Relaxed structures from a DFT study of an adlayer of Cp on Si-terminated NbSi2(10-12)

They can include metastable forms and reference structures, such as a clean host or a free molecule. Learned potentials proposed many of the starting structures, and made any amorphous part.

A slab (C50H50Nb36Si80), relaxed in rev-vdW-DF2 with the first 60 atoms held:
216
Lattice="14.3393 0 0 -1.4309 14.2677 0 0 0 27.5" pbc="T T F"
Si 10.837 1.617 6
Si 6.56 2.243 6.037
Si -0.275 5.184 6
Si 9.787 5.81 6.037
Si 2.952 8.751 6
Si 13.014 9.377 6.037
Si 6.179 12.318 6
Si 1.902 12.944 6.037
Si 13.782 0.504 6.487
Si 2.67 4.071 6.487
Si 5.897 7.638 6.487
Si 9.124 11.205 6.487
Nb 8.364 0.541 6.881
Si 4.105 1.081 6.863
Nb 11.592 4.108 6.881
Si 7.332 4.648 6.863
Nb 0.479 7.675 6.881
Si 10.559 8.215 6.863
Nb 3.706 11.241 6.881
Si -0.553 11.782 6.863
Nb 0.284 2.986 7.313
Nb 3.511 6.553 7.313
Nb 6.738 10.12 7.313
Nb 9.965 13.687 7.313
Nb 1.702 0.082 7.744
Nb 4.929 3.648 7.744
Nb 8.156 7.215 7.744
Nb 11.384 10.782 7.744
Si 9.119 3.031 7.763
Si 12.346 6.598 7.763
Si 1.234 10.165 7.763
Si 4.461 13.732 7.763
Si 12.238 1.901 8.138
Si 1.126 5.468 8.138
Si 4.353 9.035 8.138
Si 7.58 12.602 8.138
Si 6.803 2.023 8.588
Si 2.526 2.649 8.626
Si 10.03 5.59 8.588
Si 5.753 6.216 8.626
Si 13.257 9.157 8.588
Si 8.981 9.783 8.626
Si 2.145 12.724 8.588
Si 12.208 13.35 8.626
Si 9.748 0.911 9.076
Si 12.975 4.478 9.076
Si 1.863 8.045 9.076
Si 5.09 11.611 9.076
Nb 4.331 0.947 9.47
Si 0.071 1.487 9.451
Nb 7.558 4.514 9.47
Si 3.298 5.054 9.451
Nb 10.785 8.081 9.47
Si 6.525 8.621 9.451
Nb -0.327 11.648 9.47
Si 9.753 12.188 9.451
Nb 10.589 3.393 9.901
Nb -0.523 6.959 9.901
Nb 2.704 10.526 9.901
Nb 5.931 14.093 9.901
Si 5.099 3.445 10.33
Nb 0.896 4.065 10.301
Si 8.32 7.005 10.3
Si 11.554 10.579 10.33
Nb 7.35 11.199 10.3
Si 0.436 14.139 10.301
Nb 12.02 0.493 10.368
Nb 4.134 7.626 10.367
Si 8.227 2.287 10.696
Si 11.455 5.872 10.673
Si 0.341 9.42 10.697
Si 3.569 13.007 10.673
Si 12.823 3.089 11.153
Si 5.979 6.027 11.208
Si 1.747 6.651 11.178
Si 4.939 10.224 11.152
Si 12.432 13.159 11.208
Si 8.202 13.785 11.176
Si 2.721 2.439 11.286
Si 9.175 9.573 11.283
Si 5.752 1.302 11.683
Si 12.206 8.436 11.687
Si 8.904 4.853 11.797
Si 1.019 11.988 11.795
Nb 0.326 1.475 11.938
Nb 6.781 8.609 11.938
Nb 3.544 4.908 12.108
Nb 9.997 12.042 12.108
Si 13.66 5.436 12.175
Si 5.779 12.568 12.177
Nb 3.374 0.136 12.343
Si 10.455 1.828 12.294
Nb 9.828 7.269 12.339
Si 2.569 8.961 12.29
Nb 6.432 3.837 12.526
Nb 12.886 10.97 12.529
Nb 7.972 0.841 12.784
Nb 11.224 4.45 12.759
Nb 0.088 7.976 12.787
Nb 3.339 11.585 12.759
Si 1.095 3.902 12.922
Si 7.554 11.035 12.921
Si 12.448 0.524 13.034
Si 4.56 7.66 13.029
Si 7.475 6.429 13.087
Si -0.411 13.56 13.085
Si 4.256 2.445 13.184
Si 10.703 9.579 13.185
Si 8.916 3.135 13.613
Si 12.179 6.784 13.569
Si 1.041 10.272 13.615
Si 4.298 13.919 13.563
Si 13.174 2.87 13.785
Si 1.758 6.214 13.769
Si 5.291 10.004 13.78
Si 8.212 13.352 13.766
C 4.868 4.957 14.11
C 11.32 12.09 14.113
H 3.825 4.622 14.343
H 10.274 11.762 14.343
C 5.08 6.43 14.44
C 11.543 13.561 14.444
H 1.742 1.494 14.802
C 5.906 4.224 14.849
C 6.561 6.467 14.811
H 8.17 8.659 14.815
C 12.352 11.347 14.85
C -1.313 13.587 14.81
C 3.917 2.033 15.083
C 10.354 9.17 15.08
C 2.706 1.177 15.189
H 10.2 2.185 15.248
H 5.875 3.214 15.223
C 9.128 8.339 15.213
H 2.31 9.284 15.247
H 12.315 10.339 15.226
C 6.875 5.12 15.264
H 4.468 6.672 15.331
C -1.007 12.233 15.257
H 10.934 13.804 15.337
H 0.469 0.154 15.413
H 6.907 7.31 15.405
C 9.392 2.89 15.527
H 3.723 3.036 15.512
C 1.495 9.978 15.533
H 10.172 10.175 15.511
H 11.934 2.561 15.773
C 13.004 2.843 15.782
H 1.689 3.668 15.849
C 1.765 5.933 15.795
H 4.045 9.682 15.758
C 5.11 9.979 15.776
H -0.134 11.955 15.845
H 4.904 12.254 15.831
C 8.207 13.074 15.79
C 4.91 1.327 15.928
H 7.751 4.852 15.852
H 12.823 5.119 15.859
H 0.679 6.103 15.895
H -0.058 8.38 15.948
C 11.341 8.461 15.932
H 8.12 10.809 15.858
H 7.121 13.251 15.885
H 7.857 1.302 16.044
C 2.96 0.151 16.073
H 5.918 1.672 16.137
H 10.638 4.712 16.084
C 9.366 7.334 16.122
H 12.356 8.79 16.127
C 2.158 4.575 16.224
C 8.593 11.716 16.227
H 2.734 11.77 16.194
C 0.433 9.287 16.301
C 5.254 11.352 16.338
C 8.355 2.221 16.35
C 9.862 4.009 16.376
C 13.169 4.21 16.354
C 1.939 11.069 16.431
H 0.824 13.672 16.421
C 4.311 0.252 16.532
H 8.645 6.614 16.497
C 10.724 7.415 16.567
H 10.395 0.782 16.678
C 2.574 6.824 16.671
H 2.509 7.907 16.7
C 9.021 13.967 16.659
H 13.656 0.883 16.762
C 13.683 1.969 16.78
H 5.778 8.035 16.777
C 5.791 9.121 16.786
C 3.117 4.66 17.194
C 9.553 11.803 17.196
H 3.357 13.845 17.243
H 11.192 6.747 17.291
C 8.224 2.889 17.531
C 9.164 3.999 17.547
C 13.851 4.128 17.527
C 3.368 6.059 17.475
C 0.258 9.922 17.494
C 5.927 11.289 17.518
C 9.812 13.202 17.468
C 1.2 11.027 17.576
H 3.599 3.821 17.697
H 10.031 10.964 17.703
C -0.179 2.737 17.797
C 6.25 9.903 17.802
H 6.211 12.136 18.143
H -0.19 4.967 18.158
H 4.07 6.436 18.219
H 10.517 13.581 18.208
H 7.547 2.632 18.345
H -0.451 9.646 18.274
H 9.28 4.706 18.37
H 1.289 11.707 18.424
H 0.339 2.373 18.685
H 6.765 9.553 18.697

A slab (C50H50Nb36Si80), relaxed in rev-vdW-DF2 with the first 60 atoms held:
216
Lattice="14.3393 0 0 -1.4309 14.2677 0 0 0 27.5" pbc="T T F"
Si 10.837 1.617 6
Si 6.56 2.243 6.037
Si -0.275 5.184 6
Si 9.787 5.81 6.037
Si 2.952 8.751 6
Si 13.014 9.377 6.037
Si 6.179 12.318 6
Si 1.902 12.944 6.037
Si 13.782 0.504 6.487
Si 2.67 4.071 6.487
Si 5.897 7.638 6.487
Si 9.124 11.205 6.487
Nb 8.364 0.541 6.881
Si 4.105 1.081 6.863
Nb 11.592 4.108 6.881
Si 7.332 4.648 6.863
Nb 0.479 7.675 6.881
Si 10.559 8.215 6.863
Nb 3.706 11.241 6.881
Si -0.553 11.782 6.863
Nb 0.284 2.986 7.313
Nb 3.511 6.553 7.313
Nb 6.738 10.12 7.313
Nb 9.965 13.687 7.313
Nb 1.702 0.082 7.744
Nb 4.929 3.648 7.744
Nb 8.156 7.215 7.744
Nb 11.384 10.782 7.744
Si 9.119 3.031 7.763
Si 12.346 6.598 7.763
Si 1.234 10.165 7.763
Si 4.461 13.732 7.763
Si 12.238 1.901 8.138
Si 1.126 5.468 8.138
Si 4.353 9.035 8.138
Si 7.58 12.602 8.138
Si 6.803 2.023 8.588
Si 2.526 2.649 8.626
Si 10.03 5.59 8.588
Si 5.753 6.216 8.626
Si 13.257 9.157 8.588
Si 8.981 9.783 8.626
Si 2.145 12.724 8.588
Si 12.208 13.35 8.626
Si 9.748 0.911 9.076
Si 12.975 4.478 9.076
Si 1.863 8.045 9.076
Si 5.09 11.611 9.076
Nb 4.331 0.947 9.47
Si 0.071 1.487 9.451
Nb 7.558 4.514 9.47
Si 3.298 5.054 9.451
Nb 10.785 8.081 9.47
Si 6.525 8.621 9.451
Nb -0.327 11.648 9.47
Si 9.753 12.188 9.451
Nb 10.589 3.393 9.901
Nb -0.523 6.959 9.901
Nb 2.704 10.526 9.901
Nb 5.931 14.093 9.901
Si 5.094 3.442 10.333
Nb 0.898 4.059 10.297
Si 8.308 7.004 10.294
Si 11.556 10.576 10.314
Nb 7.35 11.198 10.299
Si 0.446 14.143 10.317
Nb 12.02 0.498 10.362
Nb 4.134 7.63 10.372
Si 8.226 2.286 10.693
Si 11.454 5.867 10.682
Si 0.347 9.425 10.693
Si 3.565 13.012 10.684
Si 12.819 3.095 11.162
Si 5.979 6.03 11.221
Si 1.743 6.638 11.162
Si 4.936 10.227 11.155
Si 12.421 13.153 11.182
Si 8.203 13.777 11.165
Si 2.719 2.421 11.286
Si 9.168 9.556 11.256
Si 5.751 1.297 11.686
Si 12.198 8.438 11.68
Si 8.893 4.86 11.795
Si 1.043 11.989 11.788
Nb 0.304 1.465 11.938
Nb 6.769 8.606 11.932
Nb 3.537 4.903 12.118
Nb 10.006 12.046 12.101
Si 5.797 12.549 12.165
Si 10.456 1.816 12.297
Si 13.664 5.45 12.293
Nb 9.795 7.265 12.34
Si 2.585 8.956 12.286
Nb 3.376 0.133 12.406
Nb 6.436 3.834 12.529
Nb 12.92 10.966 12.484
Nb 7.984 0.832 12.774
Nb 11.208 4.441 12.777
Nb 0.097 7.984 12.769
Nb 3.352 11.576 12.771
Si 1.101 3.894 12.914
Si 7.575 11.043 12.924
Si 12.41 0.448 13.045
Si 7.491 6.445 13.105
Si 4.564 7.645 13.054
Si 10.713 9.633 13.105
Si -0.448 13.516 13.054
Si 4.254 2.456 13.2
Si 8.919 3.129 13.612
Si 12.066 6.867 13.576
Si 1.045 10.258 13.603
Si 4.354 13.901 13.565
Si 13.15 2.809 13.746
Si 1.811 6.275 13.748
Si 5.313 9.991 13.786
Si 8.292 13.404 13.77
C 4.9 4.968 14.12
C 11.351 12.032 14.116
H 3.851 4.645 14.337
H 10.324 11.678 14.382
H 1.787 1.436 14.468
C 5.12 6.434 14.468
C 11.56 13.508 14.457
C 2.78 1.167 14.816
C 5.931 4.217 14.849
C 6.607 6.459 14.826
C 9.388 7.991 14.814
H 8.416 8.495 14.791
C -1.291 13.547 14.817
C 10.587 8.923 14.858
C 12.394 11.296 14.851
C 3.795 2.186 15.153
H 5.911 3.19 15.179
H 2.322 9.266 15.208
H 12.342 10.289 15.242
H 10.082 2.014 15.253
C 6.914 5.1 15.26
C 11.712 7.947 15.3
C -0.995 12.199 15.29
H 0.5 0.118 15.416
H 4.511 6.663 15.364
H 6.981 7.291 15.423
H 1.21 13.286 15.364
H 10.956 13.739 15.357
C 1.743 14.227 15.393
C 9.303 2.752 15.533
H 3.459 3.178 15.467
C 1.566 10.015 15.514
H 11.908 2.473 15.725
C 12.967 2.797 15.733
H 12.733 5.063 15.734
H 12.62 8.416 15.682
H 10.472 9.656 15.687
H 8.516 10.767 15.714
H 7.596 1.271 15.817
H 7.792 4.817 15.84
C 1.728 6.044 15.786
H 4.102 9.73 15.819
C 5.183 9.96 15.785
H 5.132 12.242 15.85
C 8.33 13.032 15.774
H 1.552 3.786 15.87
H 0.648 6.265 15.866
C 9.655 7.054 15.893
H 2.947 11.776 15.895
H -0.156 11.937 15.932
H 7.231 13.088 15.864
C 4.714 1.507 16.056
C 4.357 0.187 16.169
C 8.171 2.099 16.238
C 2.054 4.676 16.241
C 10.98 7.059 16.224
C 8.861 11.703 16.152
C 13.089 4.181 16.267
H 10.65 4.408 16.333
H 0.019 8.523 16.25
C 2.139 11.152 16.267
C 5.453 11.318 16.335
H 8.909 6.437 16.388
C 0.557 9.448 16.438
C 9.799 3.758 16.503
H 5.544 1.978 16.576
C 2.572 6.909 16.657
H 2.566 7.993 16.671
C 5.87 9.057 16.75
C 9.015 13.963 16.713
H 10.249 0.759 16.802
H 13.675 0.885 16.766
C 13.668 1.971 16.756
H 5.772 7.977 16.751
H 3.44 13.709 16.774
H 11.456 6.43 16.976
C 3.01 4.732 17.216
C 9.78 11.846 17.151
C 8.02 2.675 17.464
C 13.756 4.154 17.452
C 3.322 6.121 17.48
C 6.206 11.208 17.462
C 1.506 11.259 17.471
C 9.868 13.249 17.505
C 9.034 3.704 17.63
C 0.524 10.193 17.578
H 10.346 11.042 17.624
H 3.457 3.878 17.726
C 6.455 9.805 17.726
C -0.234 2.78 17.761
H -0.317 5.017 18.064
H 6.59 12.033 18.063
H 7.282 2.404 18.219
H 4.036 6.477 18.222
H 1.701 12.011 18.235
H 10.502 13.663 18.29
H -0.109 10.011 18.446
H 9.158 4.324 18.518
H 7.004 9.418 18.585
H 0.281 2.455 18.664

A slab (C50H50Nb36Si80), relaxed in rev-vdW-DF2 with the first 60 atoms held:
216
Lattice="14.3393 0 0 -1.4309 14.2677 0 0 0 27.5" pbc="T T F"
Si 10.837 1.617 6
Si 6.56 2.243 6.037
Si -0.275 5.184 6
Si 9.787 5.81 6.037
Si 2.952 8.751 6
Si 13.014 9.377 6.037
Si 6.179 12.318 6
Si 1.902 12.944 6.037
Si 13.782 0.504 6.487
Si 2.67 4.071 6.487
Si 5.897 7.638 6.487
Si 9.124 11.205 6.487
Nb 8.364 0.541 6.881
Si 4.105 1.081 6.863
Nb 11.592 4.108 6.881
Si 7.332 4.648 6.863
Nb 0.479 7.675 6.881
Si 10.559 8.215 6.863
Nb 3.706 11.241 6.881
Si -0.553 11.782 6.863
Nb 0.284 2.986 7.313
Nb 3.511 6.553 7.313
Nb 6.738 10.12 7.313
Nb 9.965 13.687 7.313
Nb 1.702 0.082 7.744
Nb 4.929 3.648 7.744
Nb 8.156 7.215 7.744
Nb 11.384 10.782 7.744
Si 9.119 3.031 7.763
Si 12.346 6.598 7.763
Si 1.234 10.165 7.763
Si 4.461 13.732 7.763
Si 12.238 1.901 8.138
Si 1.126 5.468 8.138
Si 4.353 9.035 8.138
Si 7.58 12.602 8.138
Si 6.803 2.023 8.588
Si 2.526 2.649 8.626
Si 10.03 5.59 8.588
Si 5.753 6.216 8.626
Si 13.257 9.157 8.588
Si 8.981 9.783 8.626
Si 2.145 12.724 8.588
Si 12.208 13.35 8.626
Si 9.748 0.911 9.076
Si 12.975 4.478 9.076
Si 1.863 8.045 9.076
Si 5.09 11.611 9.076
Nb 4.331 0.947 9.47
Si 0.071 1.487 9.451
Nb 7.558 4.514 9.47
Si 3.298 5.054 9.451
Nb 10.785 8.081 9.47
Si 6.525 8.621 9.451
Nb -0.327 11.648 9.47
Si 9.753 12.188 9.451
Nb 10.589 3.393 9.901
Nb -0.523 6.959 9.901
Nb 2.704 10.526 9.901
Nb 5.931 14.093 9.901
Si 5.1 3.45 10.317
Nb 0.895 4.06 10.301
Si 8.314 6.995 10.29
Si 11.561 10.579 10.319
Nb 7.356 11.203 10.289
Si 0.421 14.136 10.293
Nb 12.026 0.507 10.383
Nb 4.128 7.616 10.356
Si 8.241 2.293 10.694
Si 11.458 5.866 10.694
Si 0.351 9.407 10.717
Si 3.584 12.975 10.667
Si 4.93 10.205 11.116
Si 12.816 3.099 11.174
Si 5.989 6.037 11.22
Si 1.732 6.652 11.187
Si 9.171 9.553 11.233
Si 12.44 13.163 11.22
Si 8.195 13.758 11.155
Si 2.703 2.409 11.259
Si 5.751 1.316 11.669
Si 12.214 8.428 11.708
Si 8.903 4.869 11.799
Si 1.032 11.984 11.763
Nb 6.78 8.59 11.929
Nb 0.29 1.463 11.954
Nb 3.544 4.905 12.095
Nb 10.006 12.052 12.109
Si 10.442 1.869 12.22
Nb 3.361 0.12 12.328
Si 13.661 5.471 12.299
Nb 9.781 7.271 12.337
Si 2.597 8.967 12.302
Si 5.791 12.586 12.272
Nb 6.454 3.836 12.496
Nb 12.937 10.963 12.504
Nb 7.993 0.844 12.767
Nb 11.21 4.446 12.799
Nb 0.113 8.002 12.835
Nb 3.326 11.579 12.833
Si 1.089 3.875 12.916
Si 7.63 11.127 12.9
Si 4.54 7.595 13.006
Si 12.362 0.418 13.129
Si 4.25 2.483 13.114
Si 10.697 9.636 13.089
Si -0.372 13.542 13.082
Si 7.476 6.443 13.151
Si 5.413 10.083 13.495
Si 8.893 3.12 13.588
Si 12.042 6.875 13.634
Si 4.195 14.011 13.556
Si 1.116 10.307 13.672
Si 13.106 2.789 13.797
Si 1.788 6.178 13.762
Si 8.516 13.681 13.785
C 4.883 4.907 14.099
C 11.367 12.014 14.131
H 3.863 4.529 14.364
C 5.049 6.389 14.449
H 10.324 11.69 14.369
C 11.638 13.468 14.486
C 2.962 0.813 14.796
H 1.979 1.296 14.796
H 8.284 8.604 14.755
C 10.483 8.962 14.848
C 12.391 11.223 14.823
C -1.208 13.461 14.805
C 4.148 1.761 14.872
C 5.934 4.199 14.854
C 6.518 6.47 14.863
C 9.245 8.09 14.852
H 3.536 11.09 14.986
H 10.215 2.107 15.161
H 5.904 3.183 15.227
H 12.318 10.219 15.217
C 4.593 10.712 15.176
C -0.918 12.073 15.187
C 5.285 0.788 15.287
C 6.846 5.125 15.329
H 4.407 6.585 15.328
H 2.341 9.143 15.277
H 0.012 7.955 15.435
C 11.558 7.967 15.351
H 11.072 13.703 15.409
C 9.449 2.846 15.472
H 6.814 7.329 15.472
H -0.826 14.247 15.458
H 2.055 3.521 15.645
C 1.446 9.706 15.583
H 10.392 9.732 15.647
H 5.59 12.702 15.555
H 6.184 1.26 15.692
H 4.028 2.485 15.704
H 12.471 8.417 15.732
H 8.497 10.976 15.708
C 13.04 2.791 15.797
H 10.763 4.673 15.785
C 1.838 5.78 15.766
H 4.157 8.546 15.798
H -0.054 11.764 15.774
C 8.482 13.249 15.809
C 1.817 14.083 15.815
H 11.969 2.527 15.872
H 12.895 5.068 15.932
H 0.739 5.797 15.868
C 5.436 11.682 15.898
H 7.395 13.398 15.909
H 7.703 4.873 15.952
C 9.464 7.188 15.957
C 0.327 8.844 15.996
C 4.671 9.477 16.008
C 2.388 4.449 16.11
C 10.008 4.006 16.196
C 8.901 11.873 16.173
C 3.14 14.1 16.156
H 7.956 1.321 16.259
C 10.793 7.143 16.287
H 1.086 13.412 16.26
C 8.474 2.262 16.423
C 13.279 4.145 16.37
H 8.69 6.622 16.467
H 13.746 0.811 16.68
C 13.797 1.894 16.712
C 2.501 6.691 16.742
C 1.648 10.615 16.728
H 2.431 11.367 16.801
C 9.239 14.106 16.765
H 10.572 0.916 16.856
H 2.28 7.745 16.868
H 3.633 13.426 16.857
C 5.973 11.08 17.002
C 3.294 4.574 17.123
H 11.245 6.508 17.051
C 5.517 9.712 17.057
C -0.141 9.256 17.214
C 9.822 11.928 17.18
C 9.408 4.105 17.418
C -0.269 4.037 17.471
C 3.359 5.967 17.518
C 8.46 3.014 17.56
H 3.861 3.765 17.583
H 10.321 11.075 17.64
C 10.024 13.315 17.552
C 0.048 2.638 17.687
C 0.698 10.345 17.674
H 6.659 11.541 17.71
H 13.366 8.828 17.773
H 5.805 8.981 17.812
H 0.098 4.861 18.084
H 9.599 4.87 18.171
H 3.978 6.365 18.323
H 10.689 13.666 18.341
H 0.646 2.254 18.513
H 7.863 2.817 18.451
H 0.584 10.857 18.629

A slab (C60H60Nb36Si80), relaxed in rev-vdW-DF2 with the first 60 atoms held:
236
Lattice="14.3393 0 0 -1.4309 14.2677 0 0 0 27.5" pbc="T T F"
Si 10.837 1.617 6
Si 6.56 2.243 6.037
Si -0.275 5.184 6
Si 9.787 5.81 6.037
Si 2.952 8.751 6
Si 13.014 9.377 6.037
Si 6.179 12.318 6
Si 1.902 12.944 6.037
Si 13.782 0.504 6.487
Si 2.67 4.071 6.487
Si 5.897 7.638 6.487
Si 9.124 11.205 6.487
Nb 8.364 0.541 6.881
Si 4.105 1.081 6.863
Nb 11.592 4.108 6.881
Si 7.332 4.648 6.863
Nb 0.479 7.675 6.881
Si 10.559 8.215 6.863
Nb 3.706 11.241 6.881
Si -0.553 11.782 6.863
Nb 0.284 2.986 7.313
Nb 3.511 6.553 7.313
Nb 6.738 10.12 7.313
Nb 9.965 13.687 7.313
Nb 1.702 0.082 7.744
Nb 4.929 3.648 7.744
Nb 8.156 7.215 7.744
Nb 11.384 10.782 7.744
Si 9.119 3.031 7.763
Si 12.346 6.598 7.763
Si 1.234 10.165 7.763
Si 4.461 13.732 7.763
Si 12.238 1.901 8.138
Si 1.126 5.468 8.138
Si 4.353 9.035 8.138
Si 7.58 12.602 8.138
Si 6.803 2.023 8.588
Si 2.526 2.649 8.626
Si 10.03 5.59 8.588
Si 5.753 6.216 8.626
Si 13.257 9.157 8.588
Si 8.981 9.783 8.626
Si 2.145 12.724 8.588
Si 12.208 13.35 8.626
Si 9.748 0.911 9.076
Si 12.975 4.478 9.076
Si 1.863 8.045 9.076
Si 5.09 11.611 9.076
Nb 4.331 0.947 9.47
Si 0.071 1.487 9.451
Nb 7.558 4.514 9.47
Si 3.298 5.054 9.451
Nb 10.785 8.081 9.47
Si 6.525 8.621 9.451
Nb -0.327 11.648 9.47
Si 9.753 12.188 9.451
Nb 10.589 3.393 9.901
Nb -0.523 6.959 9.901
Nb 2.704 10.526 9.901
Nb 5.931 14.093 9.901
Nb 12.008 0.507 10.302
Si 5.095 3.43 10.338
Nb 0.901 4.062 10.301
Si 8.324 7.018 10.313
Nb 4.122 7.641 10.302
Si 11.549 10.564 10.338
Nb 7.355 11.196 10.3
Si 0.439 14.152 10.313
Si 8.213 2.296 10.691
Si 11.456 5.869 10.694
Si 0.328 9.429 10.691
Si 3.571 13.002 10.694
Si 1.716 6.627 11.149
Si 8.17 13.761 11.149
Si 12.852 3.077 11.18
Si 5.897 5.965 11.201
Si 4.967 10.211 11.18
Si 12.351 13.099 11.201
Si 2.709 2.42 11.291
Si 9.163 9.554 11.292
Si 8.956 4.898 11.701
Si 1.071 12.032 11.701
Si 5.685 1.351 11.838
Si 12.139 8.484 11.838
Nb 0.281 1.389 12.01
Nb 3.51 4.967 11.999
Nb 6.735 8.522 12.01
Nb 9.964 12.101 11.999
Si 10.46 1.829 12.142
Si 2.575 8.963 12.142
Si 13.703 5.412 12.193
Si 5.818 12.545 12.192
Nb 3.337 0.173 12.42
Nb 6.574 3.776 12.449
Nb 9.792 7.307 12.42
Nb 13.029 10.909 12.449
Nb 8.011 0.863 12.803
Nb 11.219 4.368 12.786
Nb 0.126 7.997 12.803
Nb 3.334 11.502 12.786
Si 12.218 0.267 12.928
Si 1.177 3.84 12.919
Si 4.333 7.401 12.928
Si 7.631 10.974 12.919
Si 7.398 6.266 13.022
Si -0.487 13.4 13.022
Si 4.163 2.795 13.257
Si 10.617 9.929 13.257
Si 8.994 3.184 13.459
Si 1.109 10.318 13.459
Si 12.194 6.649 13.554
Si 4.309 13.782 13.554
Si 1.978 6.384 13.718
Si 8.433 13.518 13.718
Si 12.847 2.484 13.847
Si 4.961 9.617 13.847
C 6.814 5.375 14.641
H 9.953 6.968 14.584
C -1.07 12.51 14.641
H 2.067 14.101 14.585
H 11.056 4.262 14.808
H 3.171 11.394 14.808
C 3.084 0.781 14.993
H 7.18 3.117 14.99
C 9.992 3.851 15.046
C 9.539 7.915 14.991
H -0.707 10.252 14.99
C 2.107 10.984 15.046
C 3.875 2.034 15.057
C 6.535 3.979 15.134
H 7.846 5.473 15.063
C 10.33 9.168 15.057
C 12.988 11.114 15.134
H -0.037 12.606 15.063
H 8.27 1.093 15.23
H 0.385 8.227 15.229
H 13.693 0.133 15.293
H 10.546 1.67 15.306
H 4.943 1.839 15.265
H 3.195 5.237 15.302
H 13.563 5.99 15.31
H 5.803 7.264 15.292
H 2.661 8.803 15.307
H 11.398 8.974 15.264
H 9.65 12.37 15.301
H 5.678 13.123 15.309
C 12.885 6.865 15.378
C 5 13.999 15.378
C 5.932 6.205 15.469
C 12.389 13.341 15.469
H 0.08 2.556 15.593
C 2.337 5.875 15.582
H 6.534 9.689 15.591
C 8.792 13.009 15.581
C 7.311 0.871 15.722
H 0.715 4.307 15.69
C -0.574 8.006 15.72
H 7.17 11.441 15.691
C 10.133 2.561 15.768
H 12.69 4.635 15.818
C 2.248 9.694 15.768
H 4.805 11.768 15.818
C 13.35 2.495 15.882
C 5.465 9.628 15.881
C 2.111 0.822 15.968
H 9.339 5.824 15.979
C 8.565 7.957 15.965
H 1.456 12.957 15.979
C 3.227 2.793 16.136
C 9.434 4.754 16.077
C 9.682 9.927 16.135
C 1.549 11.888 16.076
H 1.403 0.042 16.227
C 1.235 5.105 16.2
H 7.854 7.177 16.222
C 7.691 12.239 16.2
C 5.804 4.101 16.293
C 12.258 11.237 16.293
C 12.83 3.763 16.429
C 4.946 10.896 16.429
H 3.515 3.775 16.479
C 5.405 5.449 16.482
C 11.962 6.764 16.532
H 9.97 10.909 16.479
C 11.861 12.585 16.482
C 4.078 13.896 16.533
H 11.446 0.392 16.572
H 11.198 6.005 16.647
C 2.742 6.818 16.647
H 3.56 7.526 16.573
H 3.314 13.137 16.647
C 9.197 13.951 16.647
C 2.201 2.063 16.665
C 8.655 9.197 16.662
C 6.945 1.354 16.946
C 13.398 8.49 16.944
C 9.681 2.705 17.045
H 5.607 3.294 16.99
C 1.796 9.839 17.046
H 12.06 10.43 16.989
C 13.284 1.596 17.081
C 5.4 8.729 17.08
H 13.717 0.609 17.158
C 9.257 4.064 17.241
H 5.833 7.742 17.157
C 1.372 11.198 17.241
H 4.783 5.801 17.302
H 11.24 12.938 17.302
C 5.821 0.595 17.438
C 12.274 7.731 17.437
H 7.445 2.145 17.494
H 1.555 2.372 17.484
C 1.037 5.533 17.478
H -0.441 9.281 17.491
H 8.007 9.506 17.482
C 7.494 12.666 17.478
C 12.507 3.642 17.742
C 4.624 10.775 17.742
H 9.66 1.923 17.795
C 1.992 6.583 17.76
H 1.775 9.057 17.796
C 8.448 13.717 17.76
C 12.815 2.293 18.153
H 8.88 4.486 18.173
H 0.284 5.155 18.165
C 4.933 9.426 18.153
H 0.996 11.62 18.173
H 6.74 12.288 18.166
H 5.326 0.758 18.396
H 12.075 4.421 18.368
H 11.78 7.896 18.395
H 4.193 11.554 18.369
H 2.095 7.092 18.72
H 8.551 14.225 18.72
H 12.718 1.898 19.165
H 4.837 9.031 19.165
